Relaxed structures from a DFT study of an O vacancy near the interface of orthorhombic Hf0.5Zr0.5O2(100) on amorphous Al2O3

They can include metastable forms and reference structures, such as a clean host or a free molecule. Learned potentials proposed many of the starting structures, and made any amorphous part.

A periodic cell (Al108Hf50O361Zr50, charge -2), relaxed in HSE06:
569
Lattice="11.3553 11.343 0 -11.2586 11.343 0 0 0 24.4208" pbc="T T T"
O 7.163 15.306 0.037
O -7.686 8.173 0.122
O 3.612 8.167 0.124
O -3.758 8.659 0.092
O 7.549 8.653 0.109
O -6.827 10.78 0.092
O 4.479 10.775 0.099
O -5.055 12.942 0.1
O 6.25 12.946 0.086
O -4.148 15.307 0.061
O 1.377 3.388 0.164
O -2.677 6.1 0.168
O 1.428 14.731 0.165
O -6.559 15.832 0.232
O 4.752 15.84 0.227
O -2.624 17.437 0.182
O -1.232 10.061 0.391
O -1.177 21.4 0.402
O -0.169 6.453 0.511
O -9.497 10.988 0.519
O 1.81 10.988 0.504
O -2.298 13.523 0.481
O 9.05 13.534 0.515
O -0.119 17.791 0.515
Zr -4.901 11.118 0.949
Zr 6.41 11.123 0.953
Zr -2.439 4.246 1.15
Zr 4.147 6.382 1.06
Zr -9.347 12.981 1.131
Zr 1.96 12.979 1.133
Zr 4.197 17.729 1.058
Zr -0.202 8.3 1.232
Zr -2.392 15.589 1.158
Zr -0.153 19.642 1.239
Hf 1.078 5.065 1.419
Hf 1.13 16.405 1.42
Hf -3.746 7.214 1.503
Hf -8.058 9.736 1.464
Hf 3.25 9.733 1.466
Hf -5.72 14.39 1.471
Hf 5.588 14.393 1.461
Hf -3.701 18.552 1.514
Hf -1.394 11.958 1.551
Hf 9.923 11.958 1.553
O -7.482 13.178 1.798
O 3.826 13.184 1.79
O -3.158 10.962 1.955
O 8.155 10.963 1.955
O -0.658 4.064 2.077
O 1.536 8.623 2.074
O -0.609 15.395 2.073
O 1.587 19.963 2.077
O -5.379 6.195 2.231
O 5.924 6.191 2.242
O -1.859 7.931 2.417
O -1.808 19.269 2.428
O 0.419 1.151 2.483
O 2.795 5.657 2.524
O -6.22 10.227 2.462
O 5.09 10.226 2.462
O 0.46 12.495 2.483
O 2.845 16.999 2.522
O -3.954 14.766 2.566
O 7.354 14.768 2.553
O -7.452 8.015 2.74
O 3.855 8.016 2.738
O -5.209 12.574 2.712
O 6.101 12.575 2.696
O 1.625 3.416 2.79
O -2.942 5.678 2.797
O 1.671 14.758 2.787
O -2.895 17.017 2.806
O -0.765 10.31 2.877
O -0.707 21.646 2.881
O 0.38 6.438 3.084
O -4.208 8.559 3.092
O 7.102 8.556 3.099
O -8.655 10.964 3.111
O 2.646 10.973 3.097
O 0.427 17.777 3.087
O -1.866 13.133 3.199
O 9.45 13.129 3.207
O -6.38 15.309 3.214
O 4.928 15.311 3.204
Zr -2.517 9.664 3.713
Zr 8.793 9.667 3.714
Zr -6.914 11.991 3.732
Zr 4.395 11.993 3.724
Zr -0.161 2.905 3.78
Zr 2.113 7.446 3.792
Zr -0.113 14.248 3.782
Zr 2.159 18.787 3.794
Zr -4.718 5.144 3.865
Zr -4.672 16.487 3.874
Hf 3.074 4.102 4.122
Hf -1.42 6.379 4.078
Hf -5.975 8.664 4.09
Hf 5.333 8.664 4.093
Hf -10.501 10.909 4.104
Hf 0.802 10.913 4.099
Hf -3.697 13.202 4.084
Hf 7.612 13.201 4.073
Hf 3.123 15.444 4.116
Hf -1.374 17.729 4.085
O 0.96 8.88 4.647
O -3.569 11.135 4.629
O 7.737 11.136 4.616
O -8.059 13.386 4.628
O 3.24 13.386 4.614
O -1.285 4.356 4.659
O -5.846 6.636 4.703
O 5.456 6.632 4.709
O -1.239 15.7 4.663
O 1.013 20.221 4.656
O 0.16 1.3 5.11
O 2.419 5.847 5.125
O -2.082 8.116 5.084
O -6.607 10.407 5.113
O 4.697 10.41 5.099
O 0.199 12.642 5.116
O 2.466 17.188 5.122
O -2.036 19.465 5.093
O -4.319 14.896 5.183
O 6.994 14.895 5.171
O 1.328 3.565 5.414
O -3.202 5.846 5.38
O -7.737 8.139 5.387
O 3.567 8.141 5.38
O -0.915 10.384 5.448
O 10.395 10.385 5.443
O -5.44 12.655 5.385
O 5.866 12.661 5.359
O 1.373 14.906 5.408
O -3.154 17.195 5.39
O -0.165 6.593 5.802
O -4.664 8.883 5.791
O 6.638 8.879 5.797
O -9.196 11.115 5.822
O 2.103 11.117 5.805
O -2.405 13.397 5.817
O 8.9 13.398 5.811
O -6.902 15.667 5.84
O 4.412 15.671 5.823
O -0.118 17.941 5.801
Zr -2.559 4.1 6.419
Zr 4.231 6.391 6.419
Zr -0.288 8.647 6.411
Zr -4.792 10.917 6.4
Zr 6.514 10.927 6.392
Zr -9.306 13.148 6.412
Zr 2.011 13.144 6.41
Zr -2.513 15.449 6.42
Zr 4.286 17.724 6.414
Zr -0.253 19.996 6.416
Hf 0.971 5.165 6.735
Hf -3.536 7.44 6.719
Hf -8.043 9.718 6.747
Hf 3.261 9.725 6.744
Hf -1.276 11.979 6.726
Hf 10.025 11.979 6.723
Hf 5.552 14.238 6.745
Hf 1.012 16.507 6.728
Hf -3.491 18.792 6.735
Hf -5.768 14.237 6.757
O -0.724 4.016 7.29
O -5.224 6.297 7.258
O 6.08 6.297 7.264
O 1.54 8.608 7.295
O 8.321 10.845 7.291
O -2.99 10.857 7.316
O -7.479 13.091 7.309
O 3.838 13.101 7.275
O -0.684 15.365 7.297
O 1.581 19.972 7.306
O 0.455 1.138 7.697
O 2.739 5.696 7.713
O 0.501 12.489 7.722
O 7.31 14.798 7.748
O 2.783 17.037 7.706
O -1.774 7.978 7.756
O -6.252 10.229 7.79
O 5.053 10.24 7.752
O -3.998 14.781 7.752
O -1.721 19.31 7.766
O -2.856 5.704 7.989
O -7.411 7.984 8.006
O 3.906 7.986 8.003
O -0.658 10.231 8.038
O 6.205 12.523 8.02
O 1.649 14.772 8.046
O -2.812 17.042 7.999
O -0.61 21.577 8.034
O 1.609 3.42 8.07
O -5.119 12.521 8.051
O 0.389 6.327 8.444
O -4.128 8.554 8.443
O 2.673 10.861 8.45
O 0.429 17.669 8.446
O 7.184 8.554 8.472
O -8.606 10.837 8.495
O -1.853 13.148 8.471
O 9.449 13.134 8.467
O -6.355 15.349 8.496
O 4.95 15.365 8.467
Zr -0.208 2.881 9.049
Zr -4.67 5.162 9.019
Zr 2.14 7.406 9.019
Zr -0.149 14.24 9.049
Zr -4.626 16.523 9.024
Zr 2.167 18.758 9.014
Zr -2.445 9.731 9.089
Zr 8.846 9.774 9.11
Zr -6.87 11.949 9.066
Zr 4.462 11.946 9.052
Hf -10.475 10.827 9.297
Hf 0.839 10.857 9.301
Hf 3.105 4.01 9.397
Hf -1.408 6.402 9.356
Hf -5.909 8.599 9.404
Hf 5.398 8.613 9.417
Hf -3.641 13.212 9.427
Hf 3.152 15.389 9.358
Hf -1.375 17.777 9.368
Hf 7.662 13.151 9.467
O -5.911 6.566 9.822
O 5.399 6.555 9.844
O 0.966 8.843 9.92
O 3.23 13.35 9.893
O 0.988 20.169 9.938
O -1.232 4.39 9.968
O -3.572 11.192 9.979
O 7.731 11.168 9.968
O -8.048 13.327 9.964
O -1.18 15.741 9.992
O 0.261 1.228 10.23
O 2.486 17.122 10.238
O 2.45 5.748 10.255
O 0.237 12.581 10.294
O -4.203 14.96 10.334
O -1.988 8.131 10.409
O 4.647 10.331 10.378
O 7.054 14.929 10.352
O -1.977 19.506 10.44
O -3.234 5.894 10.549
O -6.549 10.359 10.507
O -0.98 10.452 10.635
O 10.34 10.475 10.642
O -3.177 17.254 10.558
O -7.763 8.092 10.665
O 3.541 8.063 10.651
O -5.501 12.714 10.732
O 5.734 12.712 10.698
O 1.361 14.869 10.709
O 1.321 3.506 10.75
O -4.512 8.925 10.996
O 6.686 8.873 11.104
O 8.965 13.394 11.147
O -0.157 6.631 11.175
O -9.184 10.941 11.197
O 2.092 10.995 11.151
O -2.354 13.388 11.162
O -6.888 15.592 11.239
O 4.389 15.643 11.179
O -0.142 17.985 11.179
Zr -9.433 12.912 11.548
Zr 1.943 12.965 11.511
Zr 4.134 6.32 11.636
Zr 4.162 17.651 11.629
Zr -2.67 4.184 11.668
Zr -0.209 8.773 11.657
Zr -4.778 10.882 11.706
Zr -2.62 15.518 11.656
Zr -0.211 20.138 11.674
Hf 0.844 5.094 11.912
Zr 6.326 10.819 11.901
Hf 0.857 16.439 11.888
Hf -3.413 7.445 11.956
Hf 3.424 9.646 12.011
Hf -3.395 18.77 11.982
Hf -7.918 9.565 12.121
Hf 5.419 14.131 12.144
Hf -1.218 11.974 12.165
Hf -5.953 14.086 12.248
O -5.383 6.851 12.336
Hf 9.948 11.931 12.258
O 5.937 6.731 12.398
O -0.832 4.16 12.624
O -0.782 15.483 12.647
O -2.852 10.719 12.708
O 3.488 13.365 12.724
O 2.421 17.285 12.735
O 2.414 5.948 12.765
O 1.48 8.515 12.83
O 8.493 10.633 12.804
O -7.868 13.321 12.762
O 1.562 19.884 12.797
O 0.336 1.647 12.941
O 0.45 13.01 12.917
O 7.113 14.981 12.932
O -4.161 14.73 12.961
O -2.89 5.787 13.104
O -1.624 8.131 13.109
O -0.157 10.381 13.111
O -2.908 17.041 13.108
O -0.105 21.71 13.116
O -6.107 9.825 13.183
O -5.152 12.265 13.224
O 6.413 12.628 13.238
O -1.586 19.424 13.15
O -7.472 7.722 13.437
O 3.894 7.787 13.396
O -1.979 2.021 13.825
O -3.917 8.313 13.798
Al -0.415 3 13.916
O 1.358 3.877 13.918
Al -5.655 7.8 13.891
O 7.379 8.166 13.9
O -8.437 10.445 13.918
O 2.932 10.437 13.875
O -1.815 13.338 13.898
Al -0.272 14.341 13.938
O 1.438 15.219 13.926
Al 2.151 7.203 14.049
Al 5.64 7.664 13.982
Al 2.177 18.516 14.05
Al -2.612 9.53 14.065
O 4.459 15.174 14.131
Al 2.864 2.889 14.194
Al 8.633 9.467 14.157
Al 1.258 9.906 14.177
Al 7.724 13.916 14.226
Al 2.969 14.24 14.184
O -6.854 15.103 14.157
Al 1.252 21.251 14.211
Al -3.335 14.069 14.352
O 0.307 6.377 14.46
O 0.383 17.713 14.461
Al -3.632 5.643 14.694
Al -1.168 7.323 14.697
Al 6.445 11.498 14.726
Al -3.548 17.08 14.749
Al -1.06 18.684 14.743
O 5.939 6.009 14.841
O -5.362 6.092 14.782
Al -4.846 11.667 14.843
Al -7.079 9.943 15.003
Al 4.312 10.014 15.005
Al 4.468 5.12 15.23
Al 4.535 16.529 15.197
O 1.62 8.423 15.304
O -3.503 10.56 15.267
O 1.657 19.763 15.299
O -3.306 4.036 15.357
Al 0.938 4.965 15.389
O 2.779 5.821 15.37
O -1.279 9.022 15.401
O 7.859 10.493 15.379
O -3.153 15.475 15.413
Al 1.036 16.31 15.401
O 2.821 17.176 15.371
O -1.171 20.354 15.428
O -6.013 8.528 15.489
O 5.268 8.472 15.529
O 7.077 12.987 15.525
O -4.243 13.148 15.495
O 2.421 13.404 15.529
O -0.548 3.878 15.554
O 0.803 10.949 15.633
O -8.904 13.428 15.566
O -0.439 15.226 15.586
O -2.412 6.543 15.707
O -10.526 10.958 15.667
O -6.225 11.31 15.814
O -2.309 17.921 15.753
O 5.114 11.367 15.911
O -8.044 9.917 16.533
O 3.27 9.952 16.523
Al -9.586 12.227 16.518
Al 1.758 12.204 16.503
Al -2.018 3.952 16.587
Al -0.266 9.925 16.566
Al -1.876 15.336 16.647
Al -0.229 21.278 16.617
Al 2.252 8.649 16.948
O 4.512 16.228 16.949
O 4.44 4.86 16.98
Al -5.172 8.136 16.993
Al 6.142 8.137 17.029
Al -3.066 10.287 16.954
Al 2.278 19.969 16.957
Al 8.233 10.285 17.054
O 1.163 5.21 17.209
Al -3.905 13.322 17.188
Al 7.365 13.268 17.178
O 1.23 16.564 17.228
O -2.231 2.308 17.261
O -3.436 8.611 17.314
O -2.154 13.665 17.253
O -4.663 6.45 17.433
O 7.882 8.598 17.396
O -1.459 10.885 17.433
O -4.599 17.783 17.448
Al 2.914 5.654 17.468
O 9.856 10.875 17.518
Al -6.95 10.985 17.494
Al 4.372 11.004 17.511
Al 2.987 16.994 17.475
Al -2.752 6.842 17.626
O 0.554 12.715 17.735
Al -2.687 18.204 17.691
O 0.495 1.391 17.76
O 3.086 7.37 17.79
O 0.731 9.14 17.807
O -3.915 11.628 17.765
O 3.149 18.711 17.789
O 0.789 20.483 17.832
O -5.945 9.402 17.936
O 7.404 11.618 17.864
O -8.463 11.948 17.866
O 2.858 11.97 17.881
O 6.506 14.524 17.907
O -4.787 14.557 17.894
Al -5.312 16.187 17.919
Al 6.014 16.168 17.895
O -2.36 5.043 17.953
O 5.361 9.399 17.954
O -2.262 16.403 17.999
Al -1.176 1.219 18.157
O -0.988 7.114 18.246
Al -1.111 12.54 18.153
O -0.917 18.468 18.29
Al 0.205 5.819 18.581
Al 0.277 17.17 18.608
O -6.182 11.648 18.989
O 5.108 11.6 19.057
Al -9.608 12.401 19.186
Al 1.697 12.405 19.177
O 3.092 5.324 19.301
Al 0.04 8.308 19.292
O 3.158 16.665 19.301
Al 0.107 19.655 19.327
O 1.196 6.964 19.491
Al -4.363 11.431 19.471
Al 6.936 11.421 19.542
O 1.272 18.313 19.509
Al -6.309 9.191 19.615
Al 4.986 9.207 19.628
O -0.481 4.682 19.741
O -3.328 6.783 19.723
O -1.084 13.402 19.748
O -5.396 16.267 19.685
O 5.912 16.265 19.663
O -3.273 18.126 19.741
O -1.145 2.04 19.767
O 1.659 2.812 19.769
Al 3.045 7.223 19.757
O -8.081 9.181 19.849
O 3.209 9.178 19.849
O 1.709 14.159 19.757
O -0.408 16.04 19.777
Al 3.109 18.563 19.766
Al -2.284 5.11 19.934
O -6.318 7.457 19.878
O 4.982 7.463 19.886
O -10.768 11.165 20.009
O 0.524 11.165 19.981
Al -2.216 16.46 19.965
O -1.473 8.877 20.129
O -2.529 11.468 20.094
O 8.756 11.457 20.187
Al 3.083 15.205 20.247
O -1.41 20.222 20.161
O -3.19 3.666 20.318
Al 3.034 3.864 20.25
Al -4.997 6.438 20.337
O -6.819 14.169 20.341
O 4.479 14.161 20.334
O -3.133 15.017 20.324
Al 0.046 3.152 20.397
Al 6.305 6.448 20.351
O -4.919 10.009 20.365
O 6.389 9.981 20.404
Al -6.803 12.412 20.44
O -4.469 12.962 20.364
O 6.823 12.959 20.414
Al 0.107 14.497 20.402
O -8.48 11.863 20.511
O 2.797 11.869 20.532
Al 4.479 12.407 20.47
Al -4.985 14.711 20.487
Al 6.311 14.705 20.458
Al -2.675 13.279 20.64
Al -1.068 10.567 20.662
Al 10.24 10.577 20.686
Al 8.621 13.273 20.664
Al -9.246 10.221 20.756
Al 2.046 10.218 20.752
O 0.819 8.917 20.971
O 0.891 20.256 20.988
Al -2.401 7.674 21.136
Al -2.346 19.019 21.156
O -1.979 5.969 21.552
O -1.928 17.315 21.576
O 3.033 7.154 21.818
O 3.098 18.497 21.82
O 2.492 4.278 21.942
O 2.541 15.623 21.939
O -3.559 8.705 22.027
O -6.259 11.639 21.973
O 5.03 11.63 21.995
O 0.18 2.74 22.116
O -4.881 6.256 22.078
O 7.753 8.687 22.053
Al -4.992 10.294 22.115
Al 6.299 10.288 22.144
O 0.238 14.079 22.117
O -4.841 17.588 22.09
O -5.026 14.858 22.298
O 6.249 14.883 22.275
O 0.466 6.341 22.45
Al 0.267 8.099 22.412
O -8.519 10.081 22.426
O 2.778 10.07 22.424
O -1.012 10.54 22.417
O 10.309 10.529 22.438
O -2.531 13.394 22.408
O 8.76 13.41 22.432
Al 0.321 19.448 22.427
O 0.521 17.689 22.455
O -6.006 8.886 22.569
O 5.297 8.873 22.591
Al 2.123 5.886 22.654
Al 2.178 17.233 22.653
Al -7.707 8.54 22.812
Al 3.592 8.531 22.814
Al 1.758 2.963 22.91
O -1.445 7.964 22.891
Al 1.813 14.31 22.914
O -1.387 19.305 22.918
Al -4.705 7.776 23.109
Al 6.602 7.765 23.124
Al -7.626 11.478 23.103
Al 3.659 11.465 23.119
Al -1.251 5.988 23.286
Al -1.194 17.332 23.303
Al -1.142 2.463 23.438
Al -2.463 9.566 23.406
Al 8.846 9.558 23.422
O 7.415 10.845 23.419
O -3.889 10.854 23.404
O -8.549 12.933 23.384
O 2.757 12.935 23.389
Al -3.961 13.84 23.411
Al -1.089 13.803 23.425
Al 7.296 13.857 23.367
Al -5.206 16.32 23.417
Al 6.1 16.336 23.407
O -1.271 4.22 23.782
O 0.801 8.924 23.839
Al 0.233 10.663 23.828
O -1.225 15.556 23.785
Al 0.291 22.003 23.839
O 0.865 20.266 23.853
O -0.177 1.08 24.233
O -0.138 12.426 24.236
O -5.386 6.685 24.331
O 5.925 6.675 24.345
O 2.426 5.82 24.38
O 2.477 17.164 24.38
